Relaxed structures: I4mm BaSrTi2O6(100) [perovskite (110)] on Pnma Sb2S3(100)

2 cells of BaSrTi2O6(100) on 2 of Sb2S3(100), with [001] along [010]; the film is strained by +0.6% and −3.2% in the plane and +1.7% along its normal. The learned potential PET-MAD placed the film on the substrate, for up to three pairs of terminations. DFT then relaxed up to 6 Å on each side of the interface, with the rest of the substrate held and the rest of the film rigid, and the same atoms of each slab alone.

The interface (14 Ba, 84 O, 48 S, 32 Sb, 14 Sr and 28 Ti atoms), relaxed in r2SCAN+rVV10:
220
Lattice="7.6777 0 0 0 11.2201 0 0 0 57.6" pbc="T T F"
S 0.951 2.081 7.287
S 4.79 2.081 7.287
Sb 2.872 0.428 7.977
Sb 6.71 0.428 7.977
S 2.871 4.945 8.028
S 6.71 4.945 8.028
S 0.956 9.772 9.104
S 4.794 9.772 9.104
Sb 0.952 3.829 9.215
Sb 4.791 3.829 9.215
Sb 2.875 7.598 9.965
Sb 6.714 7.598 9.965
S 2.875 1.307 10.247
S 6.713 1.307 10.247
S 0.954 6.249 10.999
S 4.793 6.249 10.999
Sb 0.949 10.801 11.34
Sb 4.788 10.801 11.34
S 2.873 9.023 12.015
S 6.712 9.023 12.015
S 0.96 3.47 13.018
S 4.799 3.47 13.018
Sb 2.879 5.224 13.67
Sb 6.718 5.224 13.67
S 2.879 0.681 13.942
S 6.718 0.681 13.942
S 0.96 6.979 14.79
S 4.799 6.979 14.79
Sb 0.96 1.948 15.035
Sb 4.799 1.948 15.035
Sb 2.879 9.272 15.691
Sb 6.718 9.272 15.691
S 2.879 4.241 15.936
S 6.718 4.241 15.936
S 0.96 10.539 16.784
S 4.799 10.539 16.784
Sb 0.96 5.997 17.056
Sb 4.799 5.997 17.056
S 2.879 7.751 17.708
S 6.718 7.751 17.708
S 0.96 2.14 18.739
S 4.799 2.14 18.739
Sb 2.879 0.387 19.392
Sb 6.718 0.387 19.392
S 2.879 4.929 19.663
S 6.718 4.929 19.663
S 0.96 9.851 20.512
S 4.799 9.851 20.512
Sb 0.96 3.662 20.757
Sb 4.799 3.662 20.757
Sb 2.879 7.558 21.413
Sb 6.718 7.558 21.413
S 2.879 1.369 21.657
S 6.718 1.369 21.657
S 0.96 6.291 22.506
S 4.799 6.291 22.506
Sb 0.96 10.834 22.778
Sb 4.799 10.834 22.778
S 2.879 9.08 23.43
S 6.718 9.08 23.43
S 0.858 3.494 24.328
S 4.868 3.666 24.467
Sb 6.743 5.342 25.146
S 6.667 0.527 25.448
Sb 3.07 5.606 25.366
S 2.963 0.684 25.495
S 4.84 6.975 26.344
Sb 4.763 2.106 26.442
Sb 1.053 2.255 26.382
S 1.014 7.074 26.677
S 2.827 3.979 27.324
Sb 6.752 10.046 27.282
S 6.745 4.149 27.382
Sb 3.019 9.853 27.694
Sb 0.66 5.608 28.553
S 0.981 11.003 28.628
S 4.997 11.182 28.634
Sb 4.004 6.349 29.226
S 6.411 6.462 29.934
S 3.287 8.606 29.897
O 3.166 0.477 31.027
O 3.349 5.796 31.039
O 6.847 3.38 31.074
O 6.77 9.198 31.155
Ba 1.203 10.302 31.96
Ba 1.177 4.678 32.101
O 1.163 7.43 32.074
O 1.173 1.884 32.214
Ti 6.88 7.784 32.156
Sr 4.924 10.325 32.187
Ti 3.098 1.653 32.31
O 5.03 1.827 32.299
Ti 6.928 2.124 32.271
O 4.996 7.474 32.345
Sr 5.093 4.668 32.366
Ti 3.056 7.363 32.375
O 3.041 8.92 33.448
O 6.958 0.293 33.509
O 3.121 3.41 33.506
O 6.977 5.92 33.593
O 3.021 0.494 33.746
O 2.982 6.151 33.733
O 6.972 3.175 33.771
O 7.032 8.744 33.772
O 5.011 4.653 35.036
Ti 6.959 4.761 35.037
O 4.997 10.224 34.968
Ti 6.949 10.336 34.952
Sr 1.146 1.872 35.051
Ba 5.031 1.852 35.06
O 1.186 4.559 35.078
Ti 3.087 4.645 35.062
Sr 1.138 7.497 35.077
Ba 5.035 7.473 35.063
O 1.193 10.195 35.069
Ti 3.079 10.3 35.095
O 6.946 0.426 36.374
O 3.11 3.189 36.436
O 6.959 6.043 36.422
O 3.11 8.813 36.435
O 3.11 0.37 36.46
O 6.897 3.231 36.526
O 3.093 5.995 36.457
O 6.896 8.839 36.524
O 5.01 1.718 37.865
O 1.172 1.791 37.86
Ti 3.104 1.938 37.869
Ti 6.938 1.938 37.869
Ba 1.178 4.674 37.869
Sr 5.023 4.7 37.872
O 5.01 7.328 37.865
O 1.172 7.401 37.86
Ti 3.104 7.548 37.869
Ti 6.938 7.548 37.869
Ba 1.178 10.284 37.869
Sr 5.023 10.31 37.872
O 3.074 0.393 39.313
O 6.944 0.393 39.312
O 3.103 3.196 39.254
O 6.916 3.198 39.253
O 3.074 6.003 39.313
O 6.944 6.003 39.312
O 3.103 8.806 39.254
O 6.916 8.808 39.253
Sr 1.184 1.895 40.708
Ba 5.017 1.869 40.704
O 1.171 4.523 40.701
O 5.01 4.596 40.696
Ti 3.099 4.742 40.704
Ti 6.943 4.743 40.704
Sr 1.184 7.505 40.708
Ba 5.017 7.479 40.704
O 1.171 10.133 40.701
O 5.01 10.206 40.696
Ti 3.099 10.353 40.704
Ti 6.943 10.353 40.704
O 3.077 0.393 42.088
O 6.942 0.391 42.09
O 3.105 3.198 42.147
O 6.913 3.198 42.148
O 3.077 6.003 42.088
O 6.942 6.001 42.09
O 3.105 8.808 42.147
O 6.913 8.808 42.148
O 5.01 1.718 43.536
O 1.172 1.791 43.531
Ti 3.104 1.938 43.54
Ti 6.938 1.938 43.54
Ba 1.178 4.674 43.54
Sr 5.023 4.7 43.543
O 5.01 7.328 43.536
O 1.172 7.401 43.531
Ti 3.104 7.548 43.54
Ti 6.938 7.548 43.54
Ba 1.178 10.284 43.54
Sr 5.023 10.31 43.543
O 3.103 3.196 44.925
O 6.916 3.198 44.923
O 3.103 8.806 44.925
O 6.916 8.808 44.923
O 3.074 0.393 44.984
O 6.944 0.393 44.983
O 3.074 6.003 44.984
O 6.944 6.003 44.983
Ba 5.018 1.848 46.34
Sr 1.186 1.871 46.328
O 1.166 4.538 46.332
Sr 1.186 7.481 46.328
Ba 5.018 7.458 46.34
O 1.166 10.148 46.332
O 5.015 4.627 46.392
Ti 6.956 4.639 46.368
Ti 3.072 4.746 46.396
O 5.015 10.237 46.392
Ti 6.956 10.249 46.368
Ti 3.072 10.356 46.396
O 7.039 0.508 47.649
O 3.038 3.15 47.646
O 7.039 6.118 47.649
O 3.038 8.76 47.646
O 3.04 0.298 47.859
O 6.926 3.365 47.924
O 3.04 5.908 47.859
O 6.926 8.975 47.924
Ti 6.934 1.58 49.126
O 4.993 1.771 49.124
Ti 3.115 2.143 49.148
Sr 5.027 4.673 49.091
Ti 6.934 7.19 49.126
O 4.993 7.381 49.124
Ti 3.115 7.753 49.148
Sr 5.027 10.284 49.091
O 1.188 1.847 49.325
O 1.188 7.457 49.325
Ba 1.16 4.64 49.401
Ba 1.16 10.25 49.401
O 6.816 0.294 50.318
O 3.255 3.452 50.304
O 6.816 5.904 50.318
O 3.255 9.062 50.304

The strained slab of I4mm BaSrTi2O6(100) [perovskite (110)] alone (14 Ba, 84 O, 14 Sr and 28 Ti atoms), relaxed in r2SCAN+rVV10:
140
Lattice="7.6777 0 0 0 11.2201 0 0 0 33.6" pbc="T T F"
O 3.227 0.279 7.207
O 6.782 3.464 7.209
O 3.227 5.889 7.207
O 6.782 9.074 7.208
Ba 1.185 4.66 8.136
Ba 1.184 10.271 8.136
O 1.171 1.859 8.177
O 1.171 7.469 8.176
Ti 3.098 1.585 8.368
O 5.029 1.808 8.374
Ti 6.922 2.151 8.352
Sr 5.006 4.67 8.416
Ti 3.098 7.195 8.367
O 5.029 7.418 8.374
Ti 6.922 7.762 8.352
Sr 5.005 10.281 8.416
O 6.979 0.305 9.626
O 3.097 3.391 9.592
O 6.979 5.915 9.626
O 3.096 9.001 9.592
O 2.986 0.54 9.868
O 7.002 3.154 9.867
O 2.986 6.15 9.868
O 7.002 8.764 9.867
Ti 3.078 4.643 11.14
O 5.016 4.651 11.095
Ti 6.953 4.763 11.109
Ti 3.077 10.253 11.14
O 5.016 10.261 11.095
Ti 6.953 10.373 11.109
Sr 1.174 1.881 11.163
Ba 5.012 1.861 11.154
O 1.179 4.572 11.169
Sr 1.174 7.492 11.163
Ba 5.012 7.471 11.153
O 1.179 10.183 11.169
O 6.957 0.447 12.483
O 3.111 3.205 12.53
O 6.957 6.057 12.483
O 3.111 8.816 12.53
O 3.1 0.385 12.56
O 6.892 3.245 12.614
O 3.1 5.995 12.559
O 6.892 8.855 12.614
O 5.01 1.726 13.956
O 1.172 1.799 13.951
Ti 3.104 1.945 13.959
Ti 6.938 1.945 13.959
Ba 1.178 4.681 13.96
Sr 5.023 4.708 13.963
O 5.01 7.335 13.956
O 1.172 7.409 13.951
Ti 3.104 7.555 13.959
Ti 6.938 7.555 13.959
Ba 1.178 10.292 13.96
Sr 5.023 10.318 13.963
O 3.103 3.204 15.345
O 6.916 3.205 15.343
O 3.103 8.814 15.345
O 6.916 8.815 15.343
O 3.074 0.401 15.403
O 6.944 0.4 15.402
O 3.074 6.011 15.403
O 6.944 6.01 15.402
Sr 1.184 1.903 16.798
Ba 5.017 1.877 16.795
O 1.171 4.53 16.791
O 5.01 4.604 16.786
Ti 3.099 4.75 16.795
Ti 6.943 4.75 16.795
Sr 1.184 7.513 16.798
Ba 5.017 7.487 16.795
O 1.171 10.141 16.791
O 5.01 10.214 16.786
Ti 3.099 10.36 16.795
Ti 6.943 10.36 16.795
O 3.077 0.4 18.179
O 6.942 0.399 18.18
O 3.105 3.205 18.238
O 6.913 3.206 18.239
O 3.077 6.01 18.179
O 6.942 6.009 18.18
O 3.105 8.815 18.238
O 6.913 8.816 18.239
O 5.01 1.726 19.627
O 1.172 1.799 19.622
Ti 3.104 1.945 19.63
Ti 6.938 1.945 19.63
Ba 1.178 4.681 19.631
Sr 5.023 4.708 19.634
O 5.01 7.335 19.627
O 1.172 7.409 19.622
Ti 3.104 7.555 19.63
Ti 6.938 7.555 19.63
Ba 1.178 10.292 19.631
Sr 5.023 10.318 19.634
O 3.103 3.204 21.016
O 6.916 3.205 21.014
O 3.103 8.814 21.016
O 6.916 8.815 21.014
O 3.074 0.401 21.074
O 6.944 0.4 21.073
O 3.074 6.011 21.074
O 6.944 6.01 21.073
Sr 1.186 1.879 22.419
Ba 5.018 1.856 22.431
O 1.166 4.546 22.423
Sr 1.186 7.489 22.419
Ba 5.018 7.466 22.431
O 1.166 10.156 22.423
O 5.015 4.635 22.483
Ti 6.956 4.646 22.459
Ti 3.072 4.754 22.487
O 5.015 10.245 22.483
Ti 6.956 10.257 22.459
Ti 3.072 10.364 22.487
O 7.039 0.516 23.74
O 3.038 3.158 23.736
O 7.039 6.126 23.74
O 3.038 8.768 23.736
O 3.04 0.306 23.95
O 3.04 5.916 23.95
O 6.926 3.372 24.015
O 6.926 8.982 24.015
Ti 6.934 1.587 25.217
O 4.993 1.779 25.215
Ti 3.115 2.15 25.239
Sr 5.027 4.681 25.181
Ti 6.934 7.198 25.217
O 4.993 7.389 25.215
Ti 3.115 7.761 25.239
Sr 5.027 10.291 25.181
O 1.188 1.854 25.415
O 1.188 7.464 25.415
Ba 1.16 4.648 25.491
Ba 1.16 10.258 25.491
O 6.816 0.302 26.408
O 3.255 3.46 26.395
O 6.816 5.912 26.408
O 3.255 9.07 26.395
